Relaxed structures from a DFT study of vanadium (V, which isn't a vacancy) on Si's site in Si3N4 (P63/m)

They can include metastable forms and reference structures, such as a clean host or a free molecule. Learned potentials proposed many of the starting structures, and made any amorphous part.

A periodic cell (N96Si71V, net moment 1 μB), relaxed in HSE06:
168
Lattice="0 -13.173 0 11.4082 -6.5865 0 -3.8027 6.5865 11.6245" pbc="T T T"
N 8.635 -15.359 0.723
Si 5.444 -14.691 0.725
V 2.466 -14.261 0.726
Si 10.031 -14.33 0.721
N 5.181 -12.97 0.726
N 1.381 -11.212 0.727
N 8.982 -11.202 0.723
Si -0.207 -10.502 0.726
Si 7.397 -10.5 0.725
N 0.004 -8.784 0.725
N 7.608 -8.786 0.728
N 4.824 -8.745 0.73
Si 1.592 -8.102 0.728
Si 9.201 -8.113 0.727
Si 6.235 -7.74 0.732
N 1.408 -6.378 0.727
N 9.025 -6.385 0.727
N 5.189 -4.656 0.73
Si 3.61 -3.942 0.728
N 0.958 -2.187 0.727
N 3.891 -2.243 0.726
N 10.396 -17.586 2.182
Si 7.832 -15.855 2.179
N 6.259 -15.128 2.186
N 9.995 -13.379 2.17
Si 5.178 -12.013 2.182
Si 9.816 -11.654 2.175
Si 2.215 -11.611 2.207
N 3.81 -10.958 2.18
N 6.588 -11.003 2.175
Si 4.019 -9.245 2.181
N 2.428 -8.553 2.18
N 10.022 -8.562 2.19
N 6.212 -6.798 2.188
Si 1.381 -5.43 2.181
Si 8.994 -5.437 2.181
Si 6.025 -5.076 2.184
N -0.001 -4.396 2.19
N 2.79 -4.416 2.181
N 7.614 -4.396 2.18
Si 0.198 -2.677 2.189
N 2.409 -13.321 2.303
N 8.634 -15.357 3.632
Si 5.399 -14.69 3.631
Si 10.026 -14.324 3.622
N 5.211 -12.965 3.632
N 8.978 -11.203 3.626
Si -0.218 -10.486 3.64
Si 7.393 -10.501 3.63
N -0.002 -8.773 3.628
N 4.822 -8.754 3.636
N 7.603 -8.787 3.641
Si 1.591 -8.105 3.634
Si 9.193 -8.109 3.64
Si 6.229 -7.743 3.64
N 1.411 -6.38 3.633
N 9.017 -6.383 3.636
N 5.182 -4.617 3.631
Si 3.596 -3.913 3.633
N 1.017 -2.177 3.645
N 3.807 -2.196 3.641
N 1.374 -11.165 3.655
Si 2.422 -1.157 3.687
Si 5.181 -12.018 5.086
Si 2.208 -11.648 5.1
N 3.801 -10.976 5.087
N 6.583 -10.997 5.083
Si 4.013 -9.26 5.086
N 2.429 -8.553 5.086
N -1.414 -6.788 5.068
N 6.198 -6.79 5.089
Si 1.38 -5.431 5.085
Si 8.986 -5.432 5.088
Si -1.594 -5.063 5.078
Si 6.014 -5.066 5.086
N -0.001 -4.392 5.09
N 2.785 -4.411 5.085
N 7.605 -4.393 5.083
Si 0.209 -2.676 5.096
Si 7.817 -2.678 5.08
N -1.376 -1.972 5.092
N 6.233 -1.969 5.083
N 2.387 -0.201 5.127
N -1.022 2.178 5.09
N 8.624 -15.352 6.53
N 5.212 -12.968 6.537
N 8.977 -11.196 6.528
Si -0.213 -10.496 6.543
Si 7.391 -10.495 6.534
N -0.001 -8.78 6.531
N 4.822 -8.762 6.537
N 7.604 -8.78 6.542
Si 1.591 -8.105 6.537
Si 9.196 -8.106 6.543
Si -1.384 -7.741 6.512
Si 6.224 -7.74 6.54
N 1.408 -6.381 6.538
N 9.015 -6.381 6.541
N 5.176 -4.614 6.537
Si 3.59 -3.911 6.539
N 1.018 -2.179 6.55
N 3.801 -2.195 6.543
Si 5.393 -1.521 6.535
N 1.373 -11.197 6.552
Si 2.419 -1.156 6.564
N -1.416 -6.788 7.95
Si 5.183 -12.019 7.99
N 3.803 -10.978 7.992
N 6.583 -10.995 7.987
Si 4.016 -9.262 7.988
N 2.432 -8.553 7.989
N 6.193 -6.789 7.99
Si 1.378 -5.431 7.99
Si -1.596 -5.062 7.979
Si 6.013 -5.064 7.989
N -0.003 -4.392 7.995
N 2.782 -4.413 7.991
N 7.605 -4.392 7.986
Si 0.208 -2.676 7.999
Si 7.815 -2.676 7.983
N -1.375 -1.967 7.995
N 6.229 -1.973 7.986
N 2.395 -0.203 8.008
Si -2.422 1.156 7.993
Si 2.211 1.522 8
N -1.018 2.176 7.996
Si 7.387 -10.486 9.437
N 0.005 -8.782 9.435
N 4.832 -8.769 9.438
N 7.603 -8.773 9.445
Si 1.597 -8.103 9.442
Si -1.38 -7.744 9.39
Si 6.224 -7.736 9.441
N 1.408 -6.379 9.443
N -2.43 -4.579 9.424
N 5.176 -4.619 9.442
Si 3.591 -3.916 9.443
N 1.019 -2.17 9.449
N 3.8 -2.201 9.442
Si -2.212 -1.518 9.446
Si 5.39 -1.523 9.438
N -2.392 0.207 9.445
N 5.215 0.203 9.441
Si -0.207 2.674 9.448
N -2.786 4.41 9.434
Si 2.425 -1.157 9.452
N 1.38 1.972 9.454
N -1.394 -6.735 10.775
Si 5.192 -12.024 10.897
N 3.811 -10.982 10.896
N 6.593 -10.999 10.895
Si 4.03 -9.268 10.891
N 2.457 -8.541 10.887
N 6.192 -6.792 10.895
Si 1.375 -5.427 10.894
Si 6.014 -5.067 10.894
Si -1.588 -5.025 10.872
N 0.007 -4.372 10.901
N 2.785 -4.417 10.899
N 7.604 -4.395 10.886
Si 0.216 -2.659 10.903
Si 7.804 -2.676 10.889
N -1.375 -1.967 10.9
N 6.219 -1.976 10.888
N 2.409 -0.211 10.901
Si -2.422 1.157 10.897
Si 2.222 1.511 10.9
N -1.013 2.17 10.9

A periodic cell (N96Si71V, charge +1), relaxed in HSE06:
168
Lattice="0 -13.173 0 11.4082 -6.5865 0 -3.8027 6.5865 11.6245" pbc="T T T"
N 8.625 -15.35 0.723
Si 5.432 -14.68 0.725
V 2.425 -14.277 0.726
Si 10.027 -14.328 0.722
N 5.179 -12.968 0.726
N 1.37 -11.208 0.727
N 8.984 -11.199 0.724
Si -0.224 -10.495 0.726
Si 7.398 -10.499 0.725
N -0.001 -8.783 0.726
N 4.825 -8.753 0.73
N 7.61 -8.785 0.728
Si 1.59 -8.11 0.728
Si 9.196 -8.106 0.727
Si 6.233 -7.739 0.731
N 1.412 -6.383 0.728
N 9.018 -6.383 0.727
N 5.183 -4.636 0.729
Si 3.598 -3.965 0.728
N 1.004 -2.182 0.727
N 3.824 -2.223 0.726
N 10.388 -17.585 2.181
Si 7.824 -15.853 2.177
N 6.236 -15.139 2.179
N 9.999 -13.377 2.172
N 2.395 -13.347 2.249
Si 5.186 -12.012 2.184
Si 9.812 -11.656 2.176
Si 2.21 -11.589 2.197
N 3.808 -10.967 2.178
N 6.59 -11.003 2.176
Si 4.02 -9.246 2.183
N 2.424 -8.565 2.181
N 10.038 -8.549 2.182
N 6.205 -6.795 2.185
Si 1.38 -5.44 2.183
Si 8.986 -5.435 2.181
Si 6.021 -5.074 2.186
N 0.002 -4.394 2.18
N 2.781 -4.411 2.181
N 7.607 -4.393 2.178
Si 0.191 -2.689 2.217
N 8.625 -15.349 3.627
Si 5.399 -14.69 3.634
Si 10.025 -14.325 3.624
N 5.2 -12.967 3.63
N 1.367 -11.19 3.645
N 8.982 -11.2 3.627
Si -0.224 -10.491 3.638
Si 7.395 -10.499 3.632
N -0.004 -8.779 3.63
N 4.823 -8.758 3.636
N 7.608 -8.784 3.632
Si 1.589 -8.109 3.636
Si 9.195 -8.104 3.64
Si 6.229 -7.741 3.638
N 1.411 -6.383 3.634
N 9.015 -6.381 3.635
N 5.179 -4.618 3.632
Si 3.596 -3.92 3.637
N 1.019 -2.174 3.646
N 3.806 -2.198 3.626
Si 2.428 -1.171 3.69
Si 5.181 -12.017 5.087
Si 2.209 -11.648 5.099
N 3.8 -10.976 5.083
N 6.585 -11 5.081
Si 4.013 -9.259 5.087
N 2.426 -8.558 5.086
N -1.41 -6.788 5.072
N 6.199 -6.791 5.088
Si 1.38 -5.432 5.087
Si 8.983 -5.433 5.089
Si -1.593 -5.064 5.08
Si 6.014 -5.068 5.088
N 0 -4.39 5.086
N 2.783 -4.41 5.086
N 7.604 -4.391 5.084
Si 0.206 -2.676 5.105
Si 7.816 -2.677 5.078
N -1.375 -1.969 5.09
N 6.231 -1.968 5.083
N 2.392 -0.203 5.112
N -1.024 2.177 5.09
N 8.625 -15.349 6.528
N 5.208 -12.968 6.537
N 1.371 -11.201 6.547
N 8.978 -11.2 6.531
Si -0.214 -10.497 6.541
Si 7.391 -10.497 6.535
N -0.002 -8.781 6.538
N 4.821 -8.762 6.538
N 7.604 -8.782 6.539
Si 1.591 -8.106 6.538
Si 9.194 -8.107 6.543
Si -1.382 -7.741 6.515
Si 6.224 -7.741 6.54
N 1.407 -6.381 6.539
N 9.014 -6.381 6.541
N 5.177 -4.615 6.539
Si 3.592 -3.913 6.541
N 3.801 -2.196 6.539
Si 5.393 -1.519 6.536
N 1.019 -2.176 6.55
Si 2.422 -1.156 6.562
Si 5.18 -12.018 7.989
N 3.801 -10.977 7.992
N 6.582 -10.997 7.987
Si 4.015 -9.261 7.99
N 2.428 -8.555 7.991
N -1.411 -6.789 7.965
N 6.195 -6.79 7.991
Si 1.379 -5.43 7.989
Si -1.594 -5.061 7.98
Si 6.013 -5.067 7.99
N -0.002 -4.39 7.997
N 2.783 -4.413 7.993
N 7.606 -4.391 7.992
Si 0.209 -2.674 8
Si 7.812 -2.677 7.973
N -1.377 -1.972 7.995
N 6.231 -1.969 7.988
N 2.396 -0.203 8.005
Si -2.423 1.154 7.992
Si 2.211 1.521 7.997
N -1.021 2.178 7.996
Si 7.381 -10.49 9.438
N 4.822 -8.762 9.443
N 7.602 -8.779 9.446
Si 1.597 -8.103 9.44
Si -1.375 -7.757 9.387
Si 6.223 -7.738 9.442
N 1.398 -6.38 9.446
N -2.435 -4.603 9.433
N 5.18 -4.615 9.444
Si 3.594 -3.914 9.443
N 1.021 -2.172 9.45
N 3.805 -2.198 9.448
Si -2.214 -1.522 9.445
Si 5.392 -1.517 9.438
N -2.391 0.204 9.446
N 5.212 0.205 9.443
Si -0.207 2.668 9.444
N -2.784 4.413 9.432
N 0.004 -8.784 9.451
Si 2.426 -1.155 9.452
N 1.376 1.969 9.452
N -1.408 -6.76 10.829
Si 5.184 -12.022 10.897
N 3.805 -10.979 10.899
N 6.586 -10.999 10.896
Si 4.022 -9.266 10.894
N 2.433 -8.552 10.895
N 6.197 -6.791 10.896
Si 1.383 -5.425 10.892
Si 6.009 -5.071 10.896
Si -1.593 -5.002 10.881
N 0.006 -4.38 10.902
N 2.787 -4.417 10.899
N 7.607 -4.394 10.898
Si 0.217 -2.66 10.902
Si 7.797 -2.689 10.861
N -1.379 -1.978 10.9
N 6.235 -1.963 10.896
N 2.402 -0.208 10.903
Si -2.423 1.146 10.897
Si 2.219 1.513 10.898
N -1.022 2.176 10.9

A periodic cell (N96Si71V, charge -2, net moment 3 μB), relaxed in HSE06:
168
Lattice="0 -13.173 0 11.4082 -6.5865 0 -3.8027 6.5865 11.6245" pbc="T T T"
N 8.65 -15.376 0.72
Si 5.435 -14.722 0.723
Si 10.03 -14.332 0.717
V 2.509 -14.186 0.726
N 5.159 -12.978 0.726
N 1.399 -11.184 0.728
N 8.979 -11.204 0.72
Si -0.186 -10.505 0.727
Si 7.391 -10.505 0.724
N 0.005 -8.78 0.723
N 7.615 -8.791 0.731
N 4.826 -8.707 0.732
Si 1.59 -8.091 0.729
Si 9.219 -8.125 0.728
Si 6.254 -7.735 0.736
N 1.389 -6.374 0.727
N 9.04 -6.39 0.727
N 5.194 -4.736 0.732
Si 3.635 -3.938 0.728
N 3.99 -2.334 0.723
N 0.91 -2.218 0.728
N 10.406 -17.585 2.186
Si 7.838 -15.857 2.179
N 6.297 -15.1 2.194
N 9.976 -13.38 2.162
Si 5.149 -12.016 2.178
Si 9.817 -11.651 2.175
Si 2.223 -11.6 2.233
N 6.58 -11.005 2.173
N 3.82 -10.917 2.18
Si 4.023 -9.221 2.179
N 10.01 -8.578 2.203
N 2.433 -8.527 2.181
N 6.245 -6.806 2.202
Si 1.379 -5.423 2.184
Si 9.006 -5.439 2.181
Si 6.032 -5.088 2.183
N -0.009 -4.407 2.214
N 2.798 -4.442 2.181
N 7.622 -4.4 2.18
Si 0.216 -2.672 2.171
N 2.432 -13.218 2.456
N 8.646 -15.372 3.634
Si 5.398 -14.686 3.622
Si 10.019 -14.318 3.614
N 5.236 -12.958 3.637
N 8.97 -11.209 3.626
Si -0.214 -10.47 3.647
Si 7.387 -10.508 3.627
N -0.009 -8.757 3.621
N 4.821 -8.738 3.642
Si 1.589 -8.101 3.635
Si 9.196 -8.116 3.642
Si 6.238 -7.745 3.648
N 1.403 -6.38 3.638
N 9.022 -6.386 3.64
N 5.184 -4.619 3.626
Si 3.594 -3.898 3.617
N 1.385 -11.084 3.683
N 7.603 -8.793 3.656
N 1.017 -2.19 3.655
N 3.812 -2.189 3.667
Si 2.414 -1.135 3.674
Si 5.181 -12.018 5.084
Si 2.203 -11.659 5.098
N 3.801 -10.978 5.092
N 6.58 -10.99 5.086
Si 4.01 -9.262 5.083
N 2.434 -8.54 5.088
N -1.426 -6.787 5.056
N 6.202 -6.788 5.094
Si 1.381 -5.428 5.084
Si 8.988 -5.431 5.088
Si -1.596 -5.063 5.078
Si 6.011 -5.063 5.081
N -0.005 -4.394 5.101
N 2.788 -4.413 5.08
N 7.603 -4.396 5.078
Si 0.214 -2.677 5.093
Si 7.815 -2.681 5.078
N -1.377 -1.973 5.1
N 6.236 -1.967 5.082
N -1.022 2.179 5.095
N 2.368 -0.207 5.165
N 8.624 -15.365 6.522
N 5.22 -12.968 6.538
N 8.977 -11.191 6.524
Si -0.209 -10.494 6.549
Si 7.395 -10.493 6.534
N -0.001 -8.779 6.513
N 4.824 -8.763 6.534
N 7.604 -8.775 6.549
Si 1.591 -8.103 6.539
Si 9.199 -8.103 6.547
Si -1.391 -7.744 6.499
Si 6.223 -7.739 6.542
N 1.41 -6.379 6.537
N 9.016 -6.378 6.541
N 5.173 -4.613 6.533
Si 3.586 -3.907 6.533
Si 5.392 -1.523 6.531
N 1.377 -11.192 6.561
N 1.017 -2.191 6.561
N 3.8 -2.194 6.554
Si 2.412 -1.157 6.576
N -1.436 -6.795 7.911
Si 5.186 -12.019 7.99
N 3.804 -10.98 7.991
N 6.581 -10.988 7.985
Si 4.015 -9.264 7.986
N 2.437 -8.549 7.987
N 6.183 -6.784 7.987
Si 1.376 -5.433 7.992
Si -1.602 -5.075 7.985
Si 6.011 -5.059 7.986
N -0.006 -4.396 8
N 2.779 -4.41 7.986
N 7.602 -4.393 7.973
Si 0.205 -2.682 8.006
Si 7.819 -2.674 7.988
N -1.371 -1.955 7.997
N 6.227 -1.977 7.98
N 2.398 -0.202 8.02
Si -2.419 1.161 7.995
Si 2.209 1.522 8.007
N -1.013 2.174 8.001
Si 7.391 -10.469 9.433
N 0.011 -8.776 9.405
N 4.844 -8.78 9.428
N 7.596 -8.755 9.447
Si 1.597 -8.099 9.449
Si -1.387 -7.722 9.403
Si 6.218 -7.728 9.44
N 1.433 -6.372 9.439
N 5.168 -4.624 9.437
N -2.421 -4.499 9.399
Si 3.583 -3.923 9.445
N 1.018 -2.157 9.449
N 3.8 -2.209 9.435
Si -2.213 -1.513 9.447
Si 5.391 -1.531 9.437
N -2.401 0.208 9.44
N 5.221 0.201 9.439
N -2.785 4.397 9.426
Si 2.433 -1.161 9.454
N 1.385 1.971 9.462
Si -0.206 2.689 9.464
N -1.368 -6.631 10.62
Si -1.58 -5.014 10.849
Si 5.203 -12.026 10.897
N 3.82 -10.986 10.894
N 6.602 -10.997 10.893
Si 4.037 -9.269 10.886
N 2.495 -8.512 10.877
N 6.174 -6.793 10.894
Si 1.346 -5.43 10.898
Si 6.015 -5.063 10.891
N 2.778 -4.421 10.9
N 7.596 -4.406 10.861
N 0.017 -4.331 10.906
Si 7.822 -2.671 10.91
Si 0.22 -2.636 10.909
N 6.207 -1.991 10.877
N -1.37 -1.94 10.902
N 2.443 -0.219 10.898
Si -2.424 1.164 10.896
Si 2.23 1.499 10.904
N -1.004 2.144 10.899

A periodic cell (N96Si71V, charge -1, net moment 2 μB), relaxed in HSE06:
168
Lattice="0 -13.173 0 11.4082 -6.5865 0 -3.8027 6.5865 11.6245" pbc="T T T"
N 8.642 -15.369 0.722
Si 5.451 -14.715 0.724
V 2.535 -14.275 0.726
Si 10.03 -14.332 0.719
N 5.158 -12.986 0.726
N 1.393 -11.188 0.728
N 8.981 -11.205 0.721
Si -0.194 -10.503 0.727
Si 7.394 -10.507 0.724
N 0.004 -8.782 0.724
N 7.612 -8.792 0.729
N 4.826 -8.73 0.731
Si 1.591 -8.1 0.728
Si 9.211 -8.121 0.727
Si 6.245 -7.741 0.734
N 1.398 -6.379 0.727
N 9.033 -6.39 0.727
N 5.197 -4.712 0.731
Si 3.63 -3.966 0.728
N 3.965 -2.321 0.725
N 0.956 -2.224 0.727
N 10.402 -17.586 2.184
Si 7.838 -15.859 2.181
N 6.281 -15.116 2.194
N 9.984 -13.381 2.167
Si 5.158 -12.018 2.18
Si 9.817 -11.654 2.175
Si 2.214 -11.614 2.218
N 6.582 -11.011 2.173
N 3.812 -10.941 2.181
Si 4.02 -9.237 2.18
N 10.021 -8.571 2.193
N 2.432 -8.539 2.181
N 6.231 -6.806 2.196
Si 1.379 -5.431 2.183
Si 9.003 -5.44 2.181
Si 6.032 -5.087 2.186
N -0.005 -4.405 2.204
N 2.797 -4.439 2.182
N 7.62 -4.401 2.181
Si 0.213 -2.678 2.175
N 2.393 -13.272 2.365
N 8.641 -15.365 3.635
Si 5.395 -14.689 3.628
Si 10.023 -14.321 3.619
N 5.221 -12.963 3.636
N 8.974 -11.208 3.625
Si -0.214 -10.478 3.644
Si 7.389 -10.508 3.627
N -0.006 -8.765 3.626
N 7.605 -8.793 3.646
N 4.822 -8.749 3.639
Si 1.591 -8.104 3.635
Si 9.197 -8.115 3.639
Si 6.235 -7.748 3.644
N 1.406 -6.382 3.637
N 9.022 -6.387 3.638
N 5.183 -4.615 3.628
Si 3.592 -3.903 3.626
N 1.02 -2.187 3.648
N 3.8 -2.186 3.647
N 1.382 -11.12 3.671
Si 2.407 -1.13 3.68
Si 5.18 -12.018 5.086
Si 2.205 -11.644 5.102
N 3.802 -10.976 5.092
N 6.581 -10.995 5.084
Si 4.012 -9.26 5.085
N 2.432 -8.547 5.088
N -1.421 -6.787 5.064
N 6.2 -6.79 5.09
Si 1.38 -5.43 5.085
Si 8.987 -5.433 5.087
Si -1.595 -5.062 5.077
Si 6.012 -5.064 5.083
N -0.003 -4.394 5.095
N 2.786 -4.412 5.083
N 7.604 -4.395 5.081
Si 0.213 -2.678 5.092
Si 7.815 -2.68 5.08
N -1.375 -1.973 5.094
N 6.232 -1.971 5.082
N 2.375 -0.196 5.145
N -1.022 2.179 5.093
N 8.623 -15.357 6.528
N 5.216 -12.969 6.538
N 8.977 -11.19 6.523
Si -0.213 -10.493 6.546
Si 7.392 -10.493 6.533
N -0.003 -8.777 6.525
N 4.822 -8.761 6.536
N 7.604 -8.777 6.544
Si 1.59 -8.104 6.539
Si 9.199 -8.105 6.543
Si -1.389 -7.74 6.508
Si 6.223 -7.739 6.541
N 1.409 -6.38 6.538
N 9.016 -6.38 6.54
N 5.174 -4.614 6.535
Si 3.587 -3.909 6.537
N 3.799 -2.194 6.547
Si 5.393 -1.522 6.535
N 1.374 -11.19 6.559
N 1.018 -2.183 6.553
Si 2.415 -1.154 6.567
N -1.429 -6.784 7.931
Si 5.185 -12.02 7.991
N 3.803 -10.979 7.993
N 6.582 -10.992 7.985
Si 4.014 -9.263 7.988
N 2.431 -8.553 7.989
N 6.188 -6.787 7.988
Si 1.376 -5.432 7.991
Si -1.6 -5.059 7.979
Si 6.012 -5.062 7.987
N -0.003 -4.392 7.994
N 2.78 -4.412 7.989
N 7.603 -4.394 7.978
Si 0.208 -2.677 8
Si 7.818 -2.677 7.988
N -1.372 -1.962 7.994
N 6.229 -1.976 7.984
N 2.396 -0.202 8.013
Si -2.421 1.157 7.994
Si 2.21 1.523 8.005
N -1.017 2.176 7.999
Si 7.391 -10.478 9.434
N -0.002 -8.772 9.428
N 4.839 -8.776 9.432
N 7.6 -8.764 9.445
Si 1.593 -8.102 9.445
Si -1.396 -7.716 9.397
Si 6.222 -7.733 9.44
N 1.417 -6.376 9.44
N 5.171 -4.623 9.44
N -2.422 -4.534 9.41
Si 3.586 -3.923 9.446
N 1.019 -2.166 9.448
N 3.802 -2.208 9.439
Si -2.212 -1.517 9.446
Si 5.394 -1.53 9.44
N -2.398 0.205 9.441
N 5.22 0.2 9.44
N -2.783 4.399 9.431
Si 2.431 -1.163 9.451
N 1.382 1.975 9.46
Si -0.21 2.684 9.455
N -1.41 -6.686 10.712
Si 5.201 -12.027 10.897
N 3.818 -10.987 10.894
N 6.599 -10.999 10.893
Si 4.036 -9.272 10.887
N 2.479 -8.529 10.879
N 6.182 -6.795 10.895
Si 1.355 -5.432 10.896
Si 6.015 -5.067 10.892
Si -1.589 -5.029 10.862
N 0.009 -4.355 10.903
N 2.78 -4.425 10.901
N 7.6 -4.404 10.871
Si 0.217 -2.652 10.905
Si 7.818 -2.677 10.904
N -1.371 -1.952 10.9
N 6.218 -1.985 10.885
N 2.428 -0.219 10.897
Si -2.424 1.156 10.896
Si 2.23 1.5 10.9
N -1.005 2.148 10.899

A periodic cell (N96Si71V, charge +1), relaxed in HSE06:
168
Lattice="0 -13.173 0 11.4082 -6.5865 0 -3.8027 6.5865 11.6245" pbc="T T T"
N 8.628 -15.349 0.723
Si 5.434 -14.68 0.724
V 2.427 -14.277 0.726
Si 10.03 -14.327 0.721
N 5.181 -12.968 0.725
N 1.373 -11.208 0.726
N 8.986 -11.199 0.723
Si -0.221 -10.495 0.726
Si 7.4 -10.498 0.725
N 0.001 -8.783 0.725
N 4.827 -8.753 0.729
N 7.612 -8.784 0.727
Si 1.592 -8.109 0.727
Si 9.199 -8.106 0.726
Si 6.235 -7.739 0.731
N 1.415 -6.382 0.727
N 9.021 -6.383 0.726
N 5.185 -4.635 0.729
Si 3.6 -3.964 0.728
N 1.006 -2.182 0.726
N 3.826 -2.222 0.726
N 10.391 -17.585 2.18
Si 7.826 -15.853 2.176
N 6.238 -15.139 2.178
N 10.002 -13.377 2.172
N 2.397 -13.346 2.248
Si 5.188 -12.011 2.183
Si 9.814 -11.656 2.175
Si 2.212 -11.588 2.197
N 3.811 -10.966 2.177
N 6.592 -11.002 2.175
Si 4.022 -9.245 2.182
N 2.427 -8.564 2.18
N 10.041 -8.549 2.181
N 6.207 -6.794 2.184
Si 1.382 -5.44 2.182
Si 8.989 -5.435 2.181
Si 6.023 -5.073 2.185
N 0.004 -4.394 2.179
N 2.783 -4.41 2.181
N 7.609 -4.392 2.177
Si 0.194 -2.688 2.216
N 8.627 -15.349 3.627
Si 5.401 -14.689 3.634
Si 10.028 -14.324 3.624
N 5.203 -12.966 3.629
N 1.37 -11.189 3.645
N 8.984 -11.199 3.626
Si -0.222 -10.49 3.638
Si 7.398 -10.499 3.631
N -0.001 -8.778 3.63
N 4.826 -8.758 3.635
N 7.61 -8.784 3.631
Si 1.592 -8.108 3.635
Si 9.197 -8.103 3.64
Si 6.231 -7.741 3.637
N 1.413 -6.382 3.633
N 9.017 -6.381 3.634
N 5.181 -4.618 3.631
Si 3.598 -3.919 3.637
N 1.021 -2.173 3.646
N 3.809 -2.198 3.626
Si 2.43 -1.17 3.689
Si 5.183 -12.016 5.086
Si 2.212 -11.647 5.098
N 3.803 -10.976 5.083
N 6.587 -10.999 5.081
Si 4.016 -9.259 5.087
N 2.429 -8.558 5.085
N -1.408 -6.788 5.072
N 6.201 -6.791 5.087
Si 1.383 -5.432 5.086
Si 8.986 -5.432 5.088
Si -1.591 -5.063 5.08
Si 6.016 -5.067 5.088
N 0.002 -4.39 5.085
N 2.785 -4.409 5.085
N 7.606 -4.391 5.083
Si 0.209 -2.675 5.104
Si 7.818 -2.676 5.078
N -1.372 -1.969 5.089
N 6.233 -1.968 5.082
N 2.394 -0.202 5.112
N -1.021 2.177 5.089
N 8.627 -15.348 6.528
N 5.211 -12.967 6.536
N 1.374 -11.201 6.546
N 8.98 -11.199 6.531
Si -0.212 -10.497 6.54
Si 7.393 -10.496 6.534
N 0.001 -8.781 6.537
N 4.824 -8.761 6.538
N 7.606 -8.781 6.538
Si 1.593 -8.106 6.537
Si 9.197 -8.106 6.542
Si -1.379 -7.741 6.515
Si 6.226 -7.74 6.539
N 1.409 -6.38 6.538
N 9.017 -6.381 6.541
N 5.179 -4.614 6.538
Si 3.594 -3.913 6.54
N 1.022 -2.176 6.55
N 3.804 -2.196 6.539
Si 5.395 -1.519 6.535
Si 2.424 -1.155 6.561
Si 5.183 -12.018 7.989
N 3.803 -10.976 7.992
N 6.585 -10.997 7.987
Si 4.017 -9.261 7.989
N 2.431 -8.554 7.991
N -1.409 -6.789 7.964
N 6.198 -6.79 7.991
Si 1.381 -5.43 7.989
Si -1.592 -5.06 7.979
Si 6.015 -5.066 7.989
N 0 -4.39 7.996
N 2.785 -4.413 7.993
N 7.608 -4.39 7.992
Si 0.211 -2.673 8
Si 7.815 -2.676 7.973
N -1.374 -1.971 7.995
N 6.233 -1.969 7.987
N 2.398 -0.203 8.004
Si -2.42 1.154 7.991
Si 2.213 1.522 7.996
N -1.019 2.179 7.995
Si 7.383 -10.49 9.438
N 4.824 -8.762 9.442
N 7.604 -8.778 9.445
Si 1.599 -8.103 9.439
Si -1.373 -7.757 9.387
Si 6.225 -7.738 9.441
N 1.401 -6.38 9.445
N -2.433 -4.603 9.432
N 5.182 -4.614 9.444
Si 3.596 -3.913 9.443
N 1.023 -2.172 9.449
N 3.807 -2.198 9.447
Si -2.212 -1.522 9.444
Si 5.395 -1.516 9.437
N -2.389 0.204 9.445
N 5.214 0.206 9.442
Si -0.205 2.668 9.443
N -2.782 4.414 9.431
N 0.006 -8.784 9.45
Si 2.429 -1.155 9.452
N 1.378 1.97 9.451
N -1.406 -6.76 10.828
Si 5.186 -12.021 10.896
N 3.807 -10.978 10.898
N 6.588 -10.998 10.895
Si 4.024 -9.266 10.893
N 2.435 -8.552 10.895
N 6.199 -6.791 10.896
Si 1.386 -5.425 10.892
Si 6.011 -5.07 10.895
Si -1.591 -5.002 10.88
N 0.008 -4.38 10.901
N 2.79 -4.416 10.899
N 7.61 -4.394 10.897
Si 0.219 -2.659 10.901
Si 7.799 -2.688 10.86
N -1.376 -1.978 10.9
N 6.238 -1.962 10.895
N 2.404 -0.208 10.902
Si -2.421 1.147 10.896
Si 2.221 1.514 10.897
N -1.02 2.177 10.899
